Relaxed structures: amorphous Fe51Ni34B15

A learned potential made each cell by melting and quenching, and DFT then relaxed it at 0 K.

A cell of the glass, with its volume free (B14Fe49Ni33), relaxed in r2SCAN:
96
Lattice="10.0563 0 0 0 10.0563 0 0 0 10.0563" pbc="T T T"
Fe 2.659 5.79 0.125
Fe 4.422 7.506 0.057
B 4.843 5.5 0.169
B 0.104 8.7 0.193
Ni 2.114 8.289 0.378
B 9.191 1.942 0.618
Ni 4.045 9.782 0.711
Fe 6.487 8.739 0.794
Fe 0.986 0.527 0.917
Fe 4.545 3.626 1.038
Fe 0.343 5.525 1.102
Fe 8.702 7.403 1.13
Fe 8.763 9.946 1.129
Fe 6.511 6.129 1.228
Fe 8.47 3.977 1.307
Ni 2.898 1.827 1.435
Fe 5.53 1.443 1.688
Ni 2.25 4.111 1.783
Ni 7.773 1.899 2.166
Ni 0.284 2.513 2.23
B 2.854 9.022 2.151
Fe 4.344 5.595 2.26
Fe 2.3 6.813 2.393
Fe 0.704 8.637 2.367
Ni 4.814 8.031 2.485
Fe 6.26 3.85 2.713
B 10.023 6.638 2.731
B 7.018 7.614 2.658
Ni 6.966 9.661 2.81
Ni 8.196 5.74 2.995
Ni 4.12 0.249 3.124
B 6.185 6.151 3.258
Fe 9.288 0.589 3.429
Fe 1.831 0.748 3.399
Ni 4.019 2.791 3.438
B 1.881 3.017 3.399
Ni 0.346 4.643 3.375
Fe 8.856 8.177 3.532
Ni 8.32 3.434 3.994
Ni 6.175 1.449 4.059
Fe 2.694 4.972 4.051
Fe 2.795 8.383 4.227
Fe 4.599 6.493 4.487
Ni 0.814 6.857 4.462
Fe 5.467 9.084 4.587
Fe 0.387 2.263 4.773
Ni 6.59 5.013 4.889
Ni 7.096 7.322 4.868
B 8.073 1.759 5.046
Fe 0.611 9.317 4.998
Ni 7.756 9.796 5.152
B 4.613 2.093 5.303
Fe 8.906 5.545 5.339
Fe 2.546 2.844 5.404
Ni 3.279 0.429 5.464
B 9.036 7.821 5.586
Ni 6.527 2.859 5.825
Ni 0.997 4.662 5.772
B 9.373 0.887 5.877
Fe 4.506 4.281 5.887
Fe 2.798 6.416 5.988
Ni 4.179 8.401 6.321
Ni 8.934 3.089 6.407
Ni 5.484 0.638 6.471
B 2.145 8.723 6.504
Fe 1.329 0.771 6.727
Fe 5.582 6.478 6.69
Ni 0.654 7.275 6.821
Fe 6.723 8.619 6.972
Ni 9.257 9.278 6.987
Ni 3.72 2.216 7.315
Ni 8.316 6.913 7.324
Fe 7.663 1.043 7.384
Fe 7.099 4.713 7.399
Fe 1.119 2.919 7.583
Fe 9.693 4.978 7.734
Fe 2.027 5.14 7.938
Ni 6.005 2.645 8.072
B 4.921 8.001 8.118
Fe 3.524 9.818 8.112
Fe 2.852 7.412 8.2
Fe 4.501 4.994 8.281
Ni 1.11 9.124 8.429
Fe 9.729 1.022 8.801
Fe 8.548 3.13 8.842
Fe 5.841 9.755 8.822
Fe 6.487 6.894 9.01
Ni 2.166 1.274 9.143
Fe 8.258 8.901 9.083
Fe 0.385 6.89 9.195
Fe 2.979 3.413 9.344
Ni 8.392 5.584 9.547
Ni 4.586 1.692 9.61
Fe 6.43 4.142 9.838
Fe 7.23 1.383 9.853
Fe 0.602 3.421 9.975

A cell of the glass, with its volume free (B16Fe52Ni34), relaxed in r2SCAN:
102
Lattice="10.2542 0 0 0 10.2542 0 0 0 10.2542" pbc="T T T"
Ni 0.619 1.852 0.088
Ni 6.932 2.063 0.054
Ni 2.704 8.565 0.115
B 8.837 6.339 0.267
Ni 2.896 1.049 0.362
B 5.663 3.682 0.389
Fe 7.912 4.382 0.358
Fe 5.947 5.774 0.774
Ni 7.426 7.89 0.753
Ni 2.371 3.353 0.855
Fe 10.226 4.534 0.884
B 5.582 8.648 0.947
Fe 2.23 5.911 1.06
Fe 9.235 9.529 1.086
B 0.917 8.409 1.208
Fe 8.894 1.868 1.345
Fe 4.946 1.894 1.422
Ni 6.595 10.236 1.391
Fe 4.253 7.145 1.632
Fe 1.441 10.24 1.849
Fe 10.174 6.706 2.037
Fe 4.021 9.612 1.973
Fe 4.084 4.217 2.186
Fe 6.559 3.863 2.293
Ni 7.864 6.07 2.254
Fe 0.828 2.377 2.468
B 8.433 8.038 2.461
Ni 2.234 7.934 2.642
B 9.898 0.486 2.766
Ni 7.035 1.738 2.841
Ni 3.16 1.465 2.863
Ni 1.336 4.616 2.946
Fe 6.257 8.242 2.992
Fe 9.062 4.073 3.07
Fe 5.524 5.999 3.276
Fe 0.09 8.774 3.298
Ni 8.048 9.836 3.351
Ni 5.28 0.39 3.644
Ni 3.201 5.9 3.639
B 2.586 9.756 3.606
Fe 9.079 1.808 4.011
Fe 5.121 2.803 4.148
Ni 1.154 0.76 4.264
B 7.244 3.062 4.323
Fe 0.995 6.631 4.288
Ni 8.632 7.4 4.304
Fe 4.051 8.228 4.268
Fe 2.82 3.064 4.448
Ni 7.255 5.051 4.397
Fe 0.475 3.141 4.842
B 7.528 8.957 5.208
Ni 7.19 1.14 5.281
Ni 6.442 7.174 5.256
Ni 1.719 8.812 5.311
Fe 9.469 9.909 5.253
Fe 3.377 0.394 5.459
Ni 1.793 4.856 5.483
Fe 4.523 4.938 5.454
Ni 8.6 3.555 5.632
B 10.179 7.918 5.578
Fe 5.609 9.461 5.605
B 5.275 1.346 5.723
Ni 9.624 5.67 5.823
Ni 2.972 6.771 6.001
B 4.801 7.433 6.153
Ni 6.271 3.28 6.268
Ni 1.435 1.629 6.516
Fe 3.86 2.468 6.698
Fe 7.272 5.502 6.745
Fe 9.271 1.632 6.839
Fe 8.511 7.635 6.798
Ni 7.778 9.909 7.127
Fe 0.411 3.869 7.219
Fe 0.907 6.913 7.276
Fe 3.579 8.638 7.333
Fe 0.289 9.49 7.379
B 8.168 3.696 7.512
Ni 2.924 4.697 7.468
Ni 6.124 8.19 7.537
Ni 5.132 0.403 7.564
B 4.826 4.071 7.582
Ni 4.968 6.074 7.666
Fe 7.032 1.804 7.981
Fe 2.643 0.382 8.232
B 0.526 1.285 8.34
Fe 9.192 5.47 8.539
B 1.786 8.469 8.502
Fe 2.174 2.688 8.708
Fe 6.493 4.169 8.739
Fe 2.862 6.712 8.78
Fe 7.171 6.578 8.985
Fe 8.968 8.258 9.017
Fe 4.581 2.434 9.126
Fe 9.258 2.996 9.08
Ni 8.954 0.608 9.17
Fe 1.334 4.829 9.246
Fe 6.92 9.567 9.361
Fe 4.996 7.622 9.587
Ni 4.08 4.793 9.76
Fe 0.795 9.832 9.756
Fe 4.728 10.162 9.834
Fe 0.555 7.123 9.896

A cell of the glass, with its volume free (B14Fe49Ni33), relaxed in r2SCAN:
96
Lattice="10.0668 0 0 0 10.0668 0 0 0 10.0668" pbc="T T T"
Fe 4.936 5.647 0.245
Fe 5.071 8.909 0.155
Fe 0.355 9.874 0.275
B 1.996 0.933 0.39
Ni 1.07 4.299 0.49
Fe 2.669 8.871 0.54
Fe 5.992 3.094 0.615
Ni 9.597 6.24 0.564
Fe 8.598 3.445 0.707
Ni 2.307 6.488 0.741
Ni 8.54 1.14 0.769
Fe 6.899 7.059 0.793
Fe 3.927 1.265 0.936
Ni 6.266 0.613 1.148
Fe 3.5 3.654 1.256
B 7.974 5.358 1.283
Fe 8.364 8.899 1.492
Fe 0.843 2.214 1.728
Ni 4.445 7.264 1.851
B 7.321 2.268 2.026
B 1.042 5.74 2.034
Fe 0.626 7.919 2.078
Fe 2.015 0.136 2.406
Fe 9.528 4.627 2.463
B 2.817 8.256 2.539
Ni 6.346 8.528 2.552
Fe 6.931 4.289 2.686
Fe 4.383 9.832 2.676
Ni 9.769 0.175 2.846
Ni 5.444 2.263 2.805
Fe 8.28 6.744 2.865
Ni 4.56 4.606 3.022
Fe 1.88 4.065 3.052
Ni 2.606 6.373 3.207
Fe 7.351 0.472 3.256
Fe 3.155 2.061 3.315
Ni 8.944 2.435 3.26
Fe 5.993 6.471 3.696
Fe 0.287 6.162 4.044
Ni 4.153 8.036 4.219
Fe 1.501 8.492 4.184
B 0.186 3.818 4.342
Fe 0.939 1.597 4.373
Ni 9.159 8.463 4.375
Fe 8.323 4.533 4.588
Ni 5.271 0.755 4.675
Fe 7.003 2.489 4.78
Ni 2.868 0.183 4.905
Ni 6.678 8.748 4.9
Ni 4.373 3.039 4.996
Fe 3.763 5.417 5.064
B 2.049 6.704 5.163
Fe 8.655 0.623 5.266
Fe 5.988 4.793 5.438
Ni 1.889 3.601 5.476
Fe 7.95 6.7 5.483
B 4.714 9.261 5.761
Ni 0.637 9.755 5.976
Ni 9.671 2.717 6.125
Fe 10.057 5.067 6.274
Fe 5.377 7.198 6.268
Ni 0.44 7.349 6.252
Ni 3.004 8.086 6.341
Ni 4.068 1.076 6.727
B 7.911 1.988 6.737
Fe 6.618 0.275 6.75
Fe 5.894 2.591 6.832
Ni 8.46 8.717 6.823
Ni 2.452 5.809 6.924
B 2.489 9.847 6.939
Fe 7.704 4.131 7.021
B 6.812 5.957 7.104
Fe 1.625 1.611 7.169
Fe 3.599 3.4 7.248
Fe 5.044 5.219 7.808
Ni 8.628 6.411 7.761
Ni 4.836 9.134 7.799
Fe 9.274 0.644 7.928
Fe 1.306 3.819 7.887
Fe 1.013 8.818 8.154
Fe 6.35 7.395 8.549
B 6.036 3.521 8.64
Fe 0.85 6.253 8.603
Ni 9.352 4.325 8.714
Fe 3.587 7.328 8.711
Ni 2.998 0.245 8.807
Ni 7.659 2.283 8.758
Fe 5.188 1.445 8.929
Fe 7.197 9.791 9.136
Fe 2.933 4.96 9.169
Fe 8.957 8.164 9.218
Ni 0.247 2.154 9.406
Ni 2.627 2.532 9.386
B 4.44 3.591 9.353
Fe 7.2 5.106 9.407
B 0.885 7.803 10.028

A cell of the glass, with its volume free (B16Fe53Ni35), relaxed in r2SCAN:
104
Lattice="10.3225 0 0 0 10.3225 0 0 0 10.3225" pbc="T T T"
Fe 4.243 9.728 0.04
Ni 8.436 3.984 0.125
Ni 2.956 4.227 0.339
Ni 6.147 8.177 0.256
Fe 2.97 1.689 0.361
Ni 7.236 6 0.533
Fe 4.848 5.739 0.64
B 2.408 8.408 0.606
B 4.69 3.105 0.704
Ni 8.293 9.407 0.662
B 6.301 10.168 0.764
Ni 0.419 4.474 1.024
Ni 2.013 6.385 1.115
Fe 0.411 8.346 1.303
Ni 10.128 0.439 1.408
Fe 6.656 3.24 1.498
Ni 4.091 7.874 1.59
B -0.001 6.381 1.846
Fe 4.882 1.008 1.922
Fe 9.267 2.739 1.859
B 6.109 7.117 1.999
Fe 2.337 10.197 1.977
Fe 8.435 7.471 2.127
Fe 7.461 0.981 2.154
B 1.978 4.201 2.184
Ni 3.553 2.998 2.313
Ni 1.277 2.259 2.401
Fe 8.668 5.081 2.484
Ni 6.2 5.222 2.659
Fe 3.625 5.393 2.703
Fe 6.454 9.096 2.676
B 8.685 9.685 2.694
Fe 2.306 7.87 3.211
Ni 1.072 5.622 3.347
B 10.287 7.342 3.336
Ni 0.309 9.344 3.412
Fe 9.663 1.167 3.605
Fe 4.173 9.577 3.631
Fe 7.696 2.872 3.708
Ni 4.773 7.277 3.745
Fe 5.241 3.282 3.821
Ni 7.025 6.979 4.023
Ni 3.358 1.488 4.128
Fe 9.966 3.669 4.246
Ni 5.704 0.951 4.254
B 5.051 5.373 4.321
Fe 2.257 3.715 4.382
Fe 8.679 8.468 4.486
Fe 7.767 0.275 4.635
Ni 9.278 6.171 4.789
Fe 7.129 4.904 4.947
Ni 2.998 6.014 4.926
Fe 2.067 9.875 4.908
Ni 1.087 1.709 4.954
Fe 0.948 7.668 5.312
Ni 6.095 8.899 5.261
B 4.817 2.049 5.671
Fe 3.611 8.199 5.727
Ni 0.89 5.202 5.797
Fe 10.104 10.101 5.764
Ni 8.967 1.974 5.89
Fe 6.77 2.762 5.861
Fe 4.456 4.192 5.879
Fe 5.301 6.531 6.093
Ni 4.061 0.163 6.16
B 9.47 8.033 6.312
Fe 2.959 2.388 6.405
Ni 8.867 4.421 6.537
Fe 7.629 6.951 6.577
Fe 0.612 3.079 6.781
B 2.444 4.451 6.82
Fe 6.262 0.683 6.884
Fe 8.064 9.452 6.939
Ni 6.398 4.68 7.244
Fe 1.611 0.663 7.317
Fe 2.309 6.619 7.253
Fe 10.088 6.446 7.527
Ni 5.529 8.721 7.625
Ni 5.143 2.695 7.696
B 4.188 7.226 7.687
Fe 0.204 8.987 7.809
Fe 2.911 9.005 7.96
Fe 9.728 1.226 8.101
Fe 7.646 2.656 8.2
Fe 4.02 5.003 8.202
Ni 3.746 0.903 8.533
Ni 2.295 3.045 8.577
Fe 8.079 5.374 8.604
Fe 5.898 6.533 8.731
Ni 10.019 3.932 8.753
Fe 8.027 7.862 8.936
B 8.951 9.863 9.013
Fe 1.526 5.305 9.082
Fe 6.848 10.142 9.058
B 4.139 3.012 9.377
Ni 1.266 7.647 9.409
Ni 6.019 4.091 9.591
Ni 3.595 7.216 9.586
B 9.864 8.622 9.833
Fe 1.458 10.148 9.834
Fe 5.72 1.622 9.984
Fe 8.379 1.474 10.186
Fe 0.588 2.17 10.161
Fe 9.636 6.375 10.205
